Relaxed structures from a DFT study of SiHF2 adsorbed on Ir(111)

They can include metastable forms and reference structures, such as a clean host or a free molecule. Learned potentials proposed many of the starting structures, and made any amorphous part.

A slab (F2HIr96Si), relaxed in rev-vdW-DF2 with the first 64 atoms held:
100
Lattice="10.9144 0 0 -5.4572 9.4522 0 0 0 27.5" pbc="T T F"
Ir 1.364 0.788 6
Ir 4.093 0.788 6
Ir 6.822 0.788 6
Ir 9.55 0.788 6
Ir 0 3.151 6
Ir 2.729 3.151 6
Ir 5.457 3.151 6
Ir 8.186 3.151 6
Ir -1.364 5.514 6
Ir 1.364 5.514 6
Ir 4.093 5.514 6
Ir 6.822 5.514 6
Ir -2.729 7.877 6
Ir 0 7.877 6
Ir 2.729 7.877 6
Ir 5.457 7.877 6
Ir 0 0 8.228
Ir 2.729 0 8.228
Ir 5.457 0 8.228
Ir 8.186 0 8.228
Ir -1.364 2.363 8.228
Ir 1.364 2.363 8.228
Ir 4.093 2.363 8.228
Ir 6.822 2.363 8.228
Ir -2.729 4.726 8.228
Ir 0 4.726 8.228
Ir 2.729 4.726 8.228
Ir 5.457 4.726 8.228
Ir -4.093 7.089 8.228
Ir -1.364 7.089 8.228
Ir 1.364 7.089 8.228
Ir 4.093 7.089 8.228
Ir 0 1.575 10.456
Ir 2.729 1.575 10.456
Ir 5.457 1.575 10.456
Ir 8.186 1.575 10.456
Ir -1.364 3.938 10.456
Ir 1.364 3.938 10.456
Ir 4.093 3.938 10.456
Ir 6.822 3.938 10.456
Ir -2.729 6.301 10.456
Ir 0 6.301 10.456
Ir 2.729 6.301 10.456
Ir 5.457 6.301 10.456
Ir -4.093 8.665 10.456
Ir -1.364 8.665 10.456
Ir 1.364 8.665 10.456
Ir 4.093 8.665 10.456
Ir 1.364 0.788 12.684
Ir 4.093 0.788 12.684
Ir 6.822 0.788 12.684
Ir 9.55 0.788 12.684
Ir 0 3.151 12.684
Ir 2.729 3.151 12.684
Ir 5.457 3.151 12.684
Ir 8.186 3.151 12.684
Ir -1.364 5.514 12.684
Ir 1.364 5.514 12.684
Ir 4.093 5.514 12.684
Ir 6.822 5.514 12.684
Ir -2.729 7.877 12.684
Ir 0 7.877 12.684
Ir 2.729 7.877 12.684
Ir 5.457 7.877 12.684
Ir -1.36 2.36 14.899
Ir 1.372 2.367 14.904
Ir 4.096 2.368 14.908
Ir 6.825 2.36 14.901
Ir -2.724 4.724 14.9
Ir 0.01 4.726 14.9
Ir 2.733 4.733 14.906
Ir 5.456 4.726 14.9
Ir -1.354 7.085 14.909
Ir 1.375 7.084 14.906
Ir 4.09 7.081 14.905
Ir 6.819 7.085 14.905
Ir -2.725 9.45 14.899
Ir 0.007 9.445 14.906
Ir 2.733 9.443 14.9
Ir 5.457 9.443 14.904
Ir 0.012 1.568 17.084
Ir 2.741 1.565 17.083
Ir 5.472 1.566 17.083
Ir 8.199 1.57 17.081
Ir -1.354 3.928 17.081
Ir 1.368 3.921 17.08
Ir 4.112 3.92 17.083
Ir 6.834 3.931 17.082
Ir -2.718 6.293 17.083
Ir 0 6.294 17.082
Ir 5.479 6.294 17.082
Ir -4.08 8.658 17.082
Ir -1.356 8.659 17.084
Ir 1.374 8.666 17.083
Ir 4.108 8.666 17.081
Ir 2.74 6.293 17.198
Si 2.7 6.216 19.545
F 3.397 4.877 20.12
F 1.192 6.169 20.122
H 3.364 7.351 20.243

A slab (F2HIr96Si), relaxed in rev-vdW-DF2 with the first 64 atoms held:
100
Lattice="10.9144 0 0 -5.4572 9.4522 0 0 0 27.5" pbc="T T F"
Ir 1.364 0.788 6
Ir 4.093 0.788 6
Ir 6.822 0.788 6
Ir 9.55 0.788 6
Ir 0 3.151 6
Ir 2.729 3.151 6
Ir 5.457 3.151 6
Ir 8.186 3.151 6
Ir -1.364 5.514 6
Ir 1.364 5.514 6
Ir 4.093 5.514 6
Ir 6.822 5.514 6
Ir -2.729 7.877 6
Ir 0 7.877 6
Ir 2.729 7.877 6
Ir 5.457 7.877 6
Ir 0 0 8.228
Ir 2.729 0 8.228
Ir 5.457 0 8.228
Ir 8.186 0 8.228
Ir -1.364 2.363 8.228
Ir 1.364 2.363 8.228
Ir 4.093 2.363 8.228
Ir 6.822 2.363 8.228
Ir -2.729 4.726 8.228
Ir 0 4.726 8.228
Ir 2.729 4.726 8.228
Ir 5.457 4.726 8.228
Ir -4.093 7.089 8.228
Ir -1.364 7.089 8.228
Ir 1.364 7.089 8.228
Ir 4.093 7.089 8.228
Ir 0 1.575 10.456
Ir 2.729 1.575 10.456
Ir 5.457 1.575 10.456
Ir 8.186 1.575 10.456
Ir -1.364 3.938 10.456
Ir 1.364 3.938 10.456
Ir 4.093 3.938 10.456
Ir 6.822 3.938 10.456
Ir -2.729 6.301 10.456
Ir 0 6.301 10.456
Ir 2.729 6.301 10.456
Ir 5.457 6.301 10.456
Ir -4.093 8.665 10.456
Ir -1.364 8.665 10.456
Ir 1.364 8.665 10.456
Ir 4.093 8.665 10.456
Ir 1.364 0.788 12.684
Ir 4.093 0.788 12.684
Ir 6.822 0.788 12.684
Ir 9.55 0.788 12.684
Ir 0 3.151 12.684
Ir 2.729 3.151 12.684
Ir 5.457 3.151 12.684
Ir 8.186 3.151 12.684
Ir -1.364 5.514 12.684
Ir 1.364 5.514 12.684
Ir 4.093 5.514 12.684
Ir 6.822 5.514 12.684
Ir -2.729 7.877 12.684
Ir 0 7.877 12.684
Ir 2.729 7.877 12.684
Ir 5.457 7.877 12.684
Ir 1.368 2.36 14.898
Ir 4.101 2.356 14.905
Ir 6.826 2.354 14.899
Ir 9.55 2.354 14.902
Ir -2.724 4.723 14.898
Ir 0.007 4.731 14.905
Ir 2.731 4.729 14.904
Ir 5.461 4.723 14.899
Ir -4.088 7.087 14.899
Ir -1.354 7.089 14.899
Ir 1.37 7.096 14.904
Ir 4.092 7.09 14.897
Ir -2.718 9.45 14.905
Ir 0.011 9.446 14.905
Ir 2.726 9.445 14.904
Ir 5.455 9.447 14.906
Ir 0.014 1.569 17.081
Ir 2.738 1.57 17.082
Ir 5.466 1.577 17.08
Ir 8.2 1.577 17.081
Ir -1.353 3.929 17.082
Ir 1.377 3.928 17.081
Ir 4.106 3.931 17.081
Ir 6.834 3.933 17.079
Ir -2.718 6.292 17.079
Ir 0.005 6.284 17.08
Ir 2.748 6.282 17.079
Ir 5.47 6.294 17.079
Ir -4.078 8.656 17.081
Ir -1.362 8.657 17.081
Ir 4.118 8.657 17.08
Ir 1.377 8.656 17.195
Si 1.428 8.579 19.541
F 0.722 7.244 20.116
F 2.936 8.522 20.116
H 6.231 0.265 20.242

A slab (F2HIr96Si), relaxed in rev-vdW-DF2 with the first 64 atoms held:
100
Lattice="10.9144 0 0 -5.4572 9.4522 0 0 0 27.5" pbc="T T F"
Ir 1.364 0.788 6
Ir 4.093 0.788 6
Ir 6.822 0.788 6
Ir 9.55 0.788 6
Ir 0 3.151 6
Ir 2.729 3.151 6
Ir 5.457 3.151 6
Ir 8.186 3.151 6
Ir -1.364 5.514 6
Ir 1.364 5.514 6
Ir 4.093 5.514 6
Ir 6.822 5.514 6
Ir -2.729 7.877 6
Ir 0 7.877 6
Ir 2.729 7.877 6
Ir 5.457 7.877 6
Ir 0 0 8.228
Ir 2.729 0 8.228
Ir 5.457 0 8.228
Ir 8.186 0 8.228
Ir -1.364 2.363 8.228
Ir 1.364 2.363 8.228
Ir 4.093 2.363 8.228
Ir 6.822 2.363 8.228
Ir -2.729 4.726 8.228
Ir 0 4.726 8.228
Ir 2.729 4.726 8.228
Ir 5.457 4.726 8.228
Ir -4.093 7.089 8.228
Ir -1.364 7.089 8.228
Ir 1.364 7.089 8.228
Ir 4.093 7.089 8.228
Ir 0 1.575 10.456
Ir 2.729 1.575 10.456
Ir 5.457 1.575 10.456
Ir 8.186 1.575 10.456
Ir -1.364 3.938 10.456
Ir 1.364 3.938 10.456
Ir 4.093 3.938 10.456
Ir 6.822 3.938 10.456
Ir -2.729 6.301 10.456
Ir 0 6.301 10.456
Ir 2.729 6.301 10.456
Ir 5.457 6.301 10.456
Ir -4.093 8.665 10.456
Ir -1.364 8.665 10.456
Ir 1.364 8.665 10.456
Ir 4.093 8.665 10.456
Ir 1.364 0.788 12.684
Ir 4.093 0.788 12.684
Ir 6.822 0.788 12.684
Ir 9.55 0.788 12.684
Ir 0 3.151 12.684
Ir 2.729 3.151 12.684
Ir 5.457 3.151 12.684
Ir 8.186 3.151 12.684
Ir -1.364 5.514 12.684
Ir 1.364 5.514 12.684
Ir 4.093 5.514 12.684
Ir 6.822 5.514 12.684
Ir -2.729 7.877 12.684
Ir 0 7.877 12.684
Ir 2.729 7.877 12.684
Ir 5.457 7.877 12.684
Ir -1.356 2.367 14.904
Ir 1.368 2.368 14.908
Ir 4.097 2.36 14.9
Ir 6.827 2.36 14.9
Ir -2.719 4.726 14.899
Ir 0.005 4.733 14.906
Ir 2.728 4.726 14.899
Ir 5.462 4.724 14.9
Ir -4.083 7.086 14.907
Ir -1.353 7.083 14.905
Ir 1.361 7.08 14.906
Ir 4.091 7.085 14.905
Ir -2.721 9.444 14.906
Ir 0.005 9.443 14.901
Ir 2.728 9.443 14.907
Ir -5.453 9.45 14.899
Ir 0.013 1.566 17.082
Ir 2.744 1.566 17.083
Ir 5.471 1.571 17.081
Ir 8.2 1.57 17.084
Ir -1.359 3.925 17.082
Ir 1.384 3.92 17.082
Ir 4.107 3.931 17.082
Ir 6.833 3.929 17.081
Ir -2.725 6.293 17.081
Ir 2.756 6.294 17.081
Ir 5.47 6.293 17.083
Ir -4.083 8.659 17.084
Ir -1.355 8.665 17.083
Ir 1.381 8.668 17.082
Ir 4.108 8.658 17.082
Ir 0.014 6.295 17.198
Si 0.121 6.262 19.544
F 0.903 4.961 20.098
F 0.954 7.517 20.128
H -1.187 6.278 20.254
